Relaxed point defects in GaAl7N8 (Cm)

Each is one defect in a periodic cell, named by the atoms that it adds and removes. Nearby atoms may have rearranged, and its site needn't be the most stable one. Unless it was free, the lattice is the bulk crystal's, which may come from another functional.

Co in place of one Al atom (Al27CoGa4N32, atomic moments summing to 3.6 μB), loosely relaxed in r2SCAN:
64
Lattice="-5.009 -6.2308 -5.3956 5.009 -6.2308 5.3956 -5.0095 -6.2308 5.397" pbc="T T T"
Al -5.01 -7.788 -2.695
N -4.39 -9.345 -1.836
Al -2.493 -9.348 -1.8
N -4.422 -6.23 -1.799
Al -2.52 -6.245 -1.79
Al -2.484 -3.117 -1.799
N -6.976 -9.294 -0.036
Ga -5.019 -9.348 0.002
N -1.912 -9.341 0.002
Al -0.007 -9.327 -0.006
Al -5.005 -6.23 0.004
N -1.96 -6.237 0.01
Ga -0.008 -6.226 -0.001
N -1.9 -3.116 0.006
Co -7.505 -10.902 0.906
N -4.394 -10.932 0.923
Al -2.497 -10.9 0.907
N 0.563 -10.857 0.917
N -4.402 -7.759 0.923
Al -2.507 -7.794 0.913
N 0.61 -7.814 0.923
Al -2.501 -4.671 0.906
N 0.613 -4.64 0.924
N 0.612 -1.584 0.922
N -6.909 -14.019 2.705
Al -5.008 -14.014 2.7
N -1.898 -14.016 2.695
Al -4.991 -10.904 2.707
N -1.897 -10.898 2.705
Al 0.004 -10.895 2.71
Al -5.004 -7.786 2.704
N -1.896 -7.795 2.703
Al 0.003 -7.79 2.704
N -1.898 -4.671 2.702
Al 0.002 -4.671 2.702
N -6.883 -10.928 2.757
N -4.424 -15.575 3.593
Al -2.523 -15.574 3.569
N -4.38 -12.465 3.563
Al -2.486 -12.46 3.597
N -4.412 -9.341 3.601
Al -2.509 -9.345 3.597
N 0.631 -9.343 3.562
N -4.378 -6.23 3.557
Al -2.483 -6.232 3.599
N 0.6 -6.229 3.59
Al 2.501 -6.23 3.592
N -1.902 -12.454 5.4
N -1.954 -9.354 5.398
Al -5.003 -9.345 5.401
Ga -0.003 -9.346 5.398
N -1.868 -6.284 5.388
Al 0.026 -6.234 5.396
N 3.053 -6.23 5.393
Al -2.509 -13.998 6.312
Al -2.504 -10.907 6.306
N 0.614 -10.936 6.32
Al -2.506 -7.798 6.308
N 0.62 -7.761 6.321
Al 2.511 -7.791 6.298
N -1.895 -14.017 8.101
N -1.898 -10.907 8.1
Al 0.002 -10.907 8.098
Ga -0.001 -12.46 10.785

Co in place of one Al atom (Al27CoGa4N32, charge +2), relaxed in r2SCAN:
64
Lattice="-5.009 -6.2308 -5.3956 5.009 -6.2308 5.3956 -5.0095 -6.2308 5.397" pbc="T T T"
Al -5.016 -7.806 -2.681
N -4.388 -9.356 -1.821
Al -2.48 -9.365 -1.789
Al -2.536 -6.286 -1.798
N -4.418 -6.245 -1.796
Al -4.945 -12.452 0.015
N -1.935 -12.463 0.016
N -6.931 -12.405 0.049
N -6.982 -9.417 0.048
Ga -4.955 -9.361 0.013
N -1.874 -9.356 0.018
Al -5.003 -6.238 0.01
N -1.957 -6.228 -0.017
Ga -0.004 -6.224 -0.001
N -1.904 -3.128 -0.012
Co -7.51 -10.911 0.908
N -4.365 -10.936 0.924
Al -2.478 -10.904 0.917
N 0.703 -10.884 0.924
N -4.396 -7.769 0.924
Al -2.49 -7.792 0.911
N 0.609 -7.816 0.931
Al -2.51 -4.675 0.896
N 0.616 -4.649 0.925
N 0.604 -1.601 0.932
N -6.928 -10.911 2.625
N -6.904 -14.032 2.713
Al -5.004 -14.02 2.702
N -1.903 -14.041 2.723
Al -4.951 -10.908 2.688
N -1.872 -10.907 2.704
Al -5.003 -7.794 2.703
N -1.902 -7.785 2.719
Al -0.005 -7.787 2.713
N -1.894 -4.674 2.693
Al 0.008 -4.679 2.7
Al 0.015 -10.908 2.758
N -4.416 -15.583 3.595
Al -2.536 -15.606 3.553
N -4.392 -12.46 3.557
Al -2.489 -12.471 3.601
N -4.424 -9.357 3.595
Al -2.51 -9.348 3.594
N 0.624 -9.343 3.563
Al 2.498 -9.299 3.603
N -4.385 -6.233 3.559
Al -2.509 -6.214 3.557
N 0.588 -6.233 3.611
Al 2.501 -6.223 3.603
Al -4.992 -15.538 5.378
N -1.903 -12.485 5.402
Al -5.005 -9.366 5.399
N -1.958 -9.335 5.395
Ga -0.006 -9.349 5.404
Ga -5.01 -6.285 5.372
Al -2.528 -13.989 6.35
Al -2.506 -10.912 6.308
N 0.607 -10.94 6.318
Al -2.529 -7.823 6.348
N 0.612 -7.757 6.319
Al 2.513 -7.804 6.31
N -1.893 -14.008 8.109
N -1.902 -10.914 8.1
Al -0.009 -10.91 8.093

Co in place of one Al atom (Al27CoGa4N32, charge -2, atomic moments summing to 1.9 μB), loosely relaxed in r2SCAN:
64
Lattice="-5.009 -6.2308 -5.3956 5.009 -6.2308 5.3956 -5.0095 -6.2308 5.397" pbc="T T T"
Al -5.009 -7.787 -2.7
N -4.377 -9.35 -1.857
Al -2.49 -9.341 -1.81
N -4.432 -6.237 -1.786
Al -2.518 -6.216 -1.831
Al -2.484 -3.109 -1.78
N -6.945 -9.251 -0.072
Ga -5.056 -9.361 -0.006
N -1.922 -9.331 -0.02
Al -5.009 -6.236 0.007
N -1.971 -6.246 0.009
Ga -0.021 -6.235 -0.013
N -1.901 -3.094 0.033
N -4.374 -10.935 0.923
Al -2.463 -10.898 0.904
N 0.41 -10.866 0.903
N -4.4 -7.76 0.924
Al -2.514 -7.801 0.895
N 0.61 -7.814 0.914
Al -2.5 -4.67 0.893
N 0.605 -4.643 0.912
N 0.609 -1.589 0.919
Co -7.514 -10.981 1.116
N -6.896 -14.022 2.706
Al -5.003 -14.014 2.698
N -1.892 -14.01 2.685
Al -4.981 -10.903 2.717
N -1.912 -10.896 2.728
Al 0.016 -10.905 2.678
Al -5.004 -7.79 2.7
N -1.893 -7.807 2.67
Al 0 -7.793 2.692
N -1.898 -4.667 2.682
Al -0.003 -4.671 2.694
N -6.807 -10.888 2.936
N -4.383 -6.232 3.542
N -4.418 -15.573 3.581
Al -2.508 -15.577 3.6
N -4.358 -12.477 3.565
Al -2.472 -12.465 3.608
N -4.392 -9.326 3.607
Al -2.499 -9.334 3.606
N 0.623 -9.341 3.566
Al -2.48 -6.234 3.593
N 0.607 -6.228 3.57
Al 2.499 -6.232 3.583
N -1.837 -6.361 5.286
Ga -5.001 -18.675 5.395
Al -5.004 -15.582 5.391
N -1.902 -12.443 5.415
N -1.964 -9.352 5.414
Al -5.006 -9.337 5.397
Ga -0.019 -9.336 5.399
Al -0.009 -6.229 5.388
N 3.032 -6.241 5.375
Al -2.502 -14.037 6.29
Al -2.509 -10.902 6.305
N 0.613 -10.933 6.315
N 0.622 -7.759 6.322
Al 2.506 -7.777 6.304
Al -2.502 -7.724 6.298
N -1.894 -14.012 8.098
N -1.894 -10.907 8.095
Al 0.008 -10.904 8.098

Co in place of one Al atom (Al27CoGa4N32, charge -4), loosely relaxed in r2SCAN:
64
Lattice="-5.009 -6.2308 -5.3956 5.009 -6.2308 5.3956 -5.0095 -6.2308 5.397" pbc="T T T"
Al -5.016 -7.831 -2.68
Al -2.47 -3.116 -1.981
N -4.394 -9.37 -1.795
Al -2.509 -9.352 -1.768
N -4.439 -6.274 -1.782
Al -2.539 -6.301 -1.756
N -7.034 -9.101 -0.291
Al -5.012 -12.464 0.005
Ga -9.923 -12.439 0.009
N -1.851 -9.343 -0.005
Al -5.035 -6.279 0.012
N -1.961 -6.288 0.042
N -1.908 -3.099 -0.029
Ga -5.205 -9.457 0.219
Al -2.496 -4.679 0.838
N -4.199 -11.061 0.913
Al -2.362 -10.922 0.927
N 0.53 -10.87 0.929
N -4.372 -7.764 0.928
Al -2.499 -7.838 0.918
N 0.592 -7.783 0.929
N 0.601 -4.639 0.916
N 0.633 -1.614 0.93
Co -7.212 -10.308 1.23
N -1.893 -13.992 2.61
Al -5.09 -10.851 2.588
N -1.9 -4.68 2.638
N -6.914 -14.048 2.708
Al -5.014 -14.002 2.686
Al 0.078 -10.906 2.692
Al -5.01 -7.813 2.69
N -1.888 -7.82 2.693
Al 0.003 -7.787 2.701
Al -0.004 -4.657 2.711
N -1.846 -10.91 2.757
N -6.867 -11.029 3.026
N -4.445 -15.583 3.532
Al -2.546 -15.56 3.457
N -4.368 -12.46 3.537
N -4.346 -6.234 3.536
Al -2.48 -12.482 3.612
Al -2.49 -9.362 3.611
N -4.376 -9.343 3.606
N 0.615 -9.328 3.575
Al -2.455 -6.233 3.614
N 0.605 -6.217 3.578
Al 2.501 -6.173 3.628
N -1.822 -6.38 5.313
Al -4.898 -15.588 5.401
Ga -5.019 -12.463 5.361
N -1.917 -12.461 5.434
N -1.957 -9.377 5.423
Ga -0.006 -9.352 5.391
Al -5.018 -9.347 5.375
N 3.127 -6.231 5.379
Al 2.523 -7.771 6.237
N 0.613 -10.959 6.3
Al -2.514 -10.924 6.311
Al -2.481 -7.763 6.29
N 0.633 -7.783 6.313
Al -2.507 -14.137 6.383
N -1.899 -10.883 8.099
Al 0 -10.927 8.084
N -1.86 -13.869 8.173

Co in place of one Al atom (Al27CoGa4N32, charge -3, atomic moments summing to 1.2 μB), loosely relaxed in r2SCAN:
64
Lattice="-5.009 -6.2308 -5.3956 5.009 -6.2308 5.3956 -5.0095 -6.2308 5.397" pbc="T T T"
Al -5.016 -7.789 -2.697
Al -2.558 -6.191 -1.975
N -4.379 -9.356 -1.859
Al -7.504 -9.349 -1.79
Al -2.49 -9.345 -1.806
Al -2.485 -3.121 -1.835
N -4.489 -6.262 -1.745
N -6.935 -9.241 -0.071
Al -5.011 -12.44 -0.015
Ga -5.064 -9.365 0.004
N -1.921 -9.319 -0.022
N -1.99 -6.238 -0.045
Ga -0.041 -6.227 -0.041
N -1.915 -3.088 0.01
N 0.349 -10.862 0.849
N -4.337 -10.93 0.915
Al -2.423 -10.891 0.909
N -4.396 -7.761 0.934
Al -2.514 -7.782 0.873
N 0.604 -7.802 0.902
Al -2.506 -4.669 0.858
N 0.599 -4.642 0.9
N 0.577 -1.609 0.913
Co -7.687 -11.153 1.304
N -6.857 -14.065 2.73
Al -4.986 -14.011 2.698
N -1.896 -14.012 2.68
Al -4.92 -10.89 2.711
N -1.881 -10.885 2.736
Al 0.093 -10.921 2.653
Al -4.996 -7.792 2.701
N -1.886 -7.791 2.654
Al 0.002 -7.789 2.682
N -1.899 -4.662 2.656
Al -0.006 -4.668 2.681
N -6.703 -10.854 2.96
N -4.375 -6.23 3.533
N -4.399 -15.573 3.574
N -4.323 -12.477 3.56
Al -2.438 -12.457 3.616
N -4.353 -9.31 3.609
Al -2.467 -9.318 3.616
N 0.615 -9.327 3.572
Al -2.471 -6.222 3.582
N 0.61 -6.221 3.557
Al 2.499 -6.232 3.579
N -1.826 -6.311 5.268
Al -5.006 -15.563 5.372
Al -0.016 -12.469 5.426
N -1.914 -12.431 5.438
Al -5.018 -9.343 5.378
N -1.975 -9.302 5.437
Ga -0.033 -9.316 5.402
Ga -5.006 -6.232 5.384
N 3.027 -6.244 5.368
Al -2.504 -14.051 6.293
Al -2.512 -10.875 6.304
N 0.606 -10.922 6.315
Al 2.508 -7.779 6.295
N 0.626 -7.741 6.318
Al -2.531 -7.615 6.356
N -1.886 -13.999 8.094
N -1.892 -10.908 8.097
Al 0.01 -10.897 8.099

Co in place of one Al atom (Al27CoGa4N32, charge -1, atomic moments summing to 2.7 μB), relaxed in r2SCAN:
64
Lattice="-5.009 -6.2308 -5.3956 5.009 -6.2308 5.3956 -5.0095 -6.2308 5.397" pbc="T T T"
Al -5.012 -7.794 -2.701
N -4.376 -9.351 -1.836
Al -2.487 -9.34 -1.804
N -4.414 -6.23 -1.803
Al -2.503 -6.23 -1.808
Al -2.487 -3.12 -1.804
N -6.907 -12.461 0.002
Al -4.999 -12.461 0.005
N -6.967 -9.344 -0.004
Ga -5.013 -9.344 -0.004
N -1.897 -9.333 -0.013
Al -5.008 -6.231 0.008
N -1.972 -6.23 0.005
Ga -0.008 -6.23 -0.009
N -1.897 -3.127 -0.013
Al -7.51 -10.903 0.899
N -4.396 -10.933 0.917
Al -2.497 -10.89 0.905
N 0.622 -10.873 0.908
N -4.386 -7.766 0.926
Al -2.497 -7.792 0.908
N 0.614 -7.82 0.924
Al -2.497 -4.669 0.908
N 0.614 -4.641 0.925
N 0.622 -1.589 0.908
N -1.86 -14.121 2.64
N -1.86 -10.801 2.64
N -6.919 -14.022 2.688
Al -5.011 -14.014 2.701
N -6.919 -10.9 2.688
Al -5.011 -10.908 2.701
Al -0.003 -10.897 2.695
Al -5.006 -7.788 2.701
N -1.893 -7.776 2.703
Al 0.004 -7.791 2.701
N -1.893 -4.685 2.703
Al 0.004 -4.67 2.701
N -4.415 -15.578 3.594
Al -2.507 -15.576 3.582
N -4.512 -12.461 3.557
Co -2.498 -12.461 3.591
N -4.416 -9.345 3.594
Al -2.507 -9.346 3.582
N 0.633 -9.341 3.56
N -4.384 -6.231 3.557
Al -2.488 -6.23 3.596
N 0.597 -6.23 3.596
Al 2.502 -6.23 3.591
Al -5.002 -15.573 5.395
Al -5.002 -9.35 5.395
N -1.958 -9.347 5.392
Ga -0.004 -9.348 5.391
N 3.05 -6.23 5.393
Ga 5.002 -6.231 5.395
N -1.863 -12.461 5.513
Al -2.496 -14.009 6.308
Al -2.496 -10.913 6.308
N 0.623 -10.926 6.322
Al -2.501 -7.788 6.295
N 0.613 -7.759 6.313
Al 2.512 -7.802 6.301
N -1.894 -14.022 8.113
N -1.894 -10.9 8.113
Al 0.003 -10.903 8.096

Co in place of one Al atom (Al27CoGa4N32, charge +1, atomic moments summing to 4.4 μB), relaxed in r2SCAN:
64
Lattice="-5.009 -6.2308 -5.3956 5.009 -6.2308 5.3956 -5.0095 -6.2308 5.397" pbc="T T T"
Al -5.011 -7.791 -2.691
Al -2.485 -9.351 -1.799
N -4.386 -9.346 -1.835
Al -2.523 -6.256 -1.793
N -4.418 -6.233 -1.798
Al -4.974 -12.459 0.003
N -1.954 -12.46 0.002
N -6.965 -9.336 -0.002
Ga -4.979 -9.346 0.001
N -1.897 -9.347 0.006
Al -5.004 -6.228 0.007
N -1.958 -6.229 -0.001
Ga -0.005 -6.224 -0.001
N -1.902 -3.115 0.004
Co -7.513 -10.905 0.91
N -4.391 -10.932 0.923
Al -2.496 -10.9 0.909
N 0.61 -10.877 0.92
N -4.398 -7.758 0.923
Al -2.499 -7.79 0.907
N 0.613 -7.818 0.924
Al -2.505 -4.668 0.903
N 0.615 -4.642 0.923
N 0.612 -1.589 0.924
N -6.905 -14.017 2.705
Al -5.005 -14.014 2.701
N -1.899 -14.023 2.706
N -6.904 -10.905 2.717
Al -4.976 -10.904 2.702
N -1.894 -10.899 2.703
Al -0.002 -10.902 2.735
Al -5.006 -7.787 2.702
N -1.9 -7.792 2.703
Al -0.001 -7.788 2.704
N -1.895 -4.668 2.7
Al 0.005 -4.671 2.699
N -4.417 -15.577 3.596
Al -2.523 -15.582 3.565
N -4.387 -12.46 3.56
Al -2.488 -12.462 3.598
N -4.422 -9.345 3.597
Al -2.514 -9.343 3.594
N 0.624 -9.344 3.559
Al 2.509 -9.317 3.609
N -4.382 -6.228 3.558
Al -2.494 -6.226 3.57
N 0.59 -6.229 3.598
Al 2.497 -6.223 3.592
Al -5.009 -15.549 5.383
N -1.902 -12.463 5.399
Al -5.005 -9.353 5.4
N -1.957 -9.345 5.393
Ga -0.005 -9.347 5.4
Ga -5.023 -6.264 5.375
N -1.899 -6.244 5.394
Al -2.513 -13.99 6.323
Al -2.503 -10.907 6.304
N 0.612 -10.934 6.319
Al -2.511 -7.808 6.321
N 0.612 -7.756 6.318
Al 2.508 -7.793 6.306
N -1.896 -14.011 8.102
N -1.899 -10.906 8.098
Al -0.002 -10.904 8.095

Co in place of one Al atom (Al27CoGa4N32, charge +3, atomic moments summing to 2.6 μB), relaxed in r2SCAN:
64
Lattice="-5.009 -6.2308 -5.3956 5.009 -6.2308 5.3956 -5.0095 -6.2308 5.397" pbc="T T T"
Al -5.025 -7.838 -2.711
Al -7.516 -9.363 -1.797
N -4.378 -9.342 -1.816
Al -2.48 -9.346 -1.801
N -4.455 -6.196 -1.792
Al -2.449 -6.221 -1.803
Al -2.412 -3.127 -1.804
N -6.917 -12.45 0.017
Al -4.997 -12.463 0.004
N -1.946 -12.465 0.008
N -6.974 -9.35 0.013
Ga -5.007 -9.345 0.011
N -1.895 -9.336 0.01
N -1.963 -6.228 -0.006
N -1.907 -3.115 -0.002
Ga -0.024 -0.055 -0.016
Al -2.492 -10.895 0.843
Al -7.441 -10.901 0.926
N -4.371 -10.937 0.935
N -4.398 -7.761 0.933
Al -2.508 -7.786 0.906
N 0.623 -7.802 0.915
Al -2.488 -4.668 0.918
N 0.61 -4.641 0.929
N 0.624 -1.585 0.931
N 0.586 -10.829 0.99
N -6.906 -14.006 2.712
Al -4.993 -14.02 2.698
N -1.893 -14.034 2.703
N -6.883 -10.909 2.708
Al -4.984 -10.908 2.706
N -1.809 -10.921 2.714
Co 0.016 -10.919 2.705
Al -4.994 -7.788 2.713
N -1.895 -7.787 2.702
Al -0.016 -7.743 2.658
N -1.886 -4.671 2.707
Al 0.009 -4.672 2.71
N 0.6 -9.399 3.504
N -4.411 -15.574 3.604
N -4.355 -12.458 3.553
Al -2.476 -12.527 3.642
N -4.393 -9.354 3.6
Al -2.509 -9.287 3.631
N -4.379 -6.218 3.581
Al -2.478 -6.214 3.605
N 0.6 -6.247 3.606
Al 2.505 -6.228 3.589
Al -5.021 -15.508 5.371
N -1.895 -12.463 5.417
Ga -5.005 -12.441 5.387
Al -4.997 -9.355 5.402
N -1.952 -9.349 5.405
Al -0.012 -12.461 5.467
Ga -0.025 -9.37 5.45
Al -2.493 -14.018 6.317
Al -2.507 -10.912 6.319
N 0.626 -10.935 6.328
Al -2.489 -7.776 6.315
N 0.615 -7.769 6.299
Al 2.508 -7.798 6.304
N -1.897 -14.023 8.111
N -1.896 -10.906 8.106
Al 0.001 -10.896 8.111
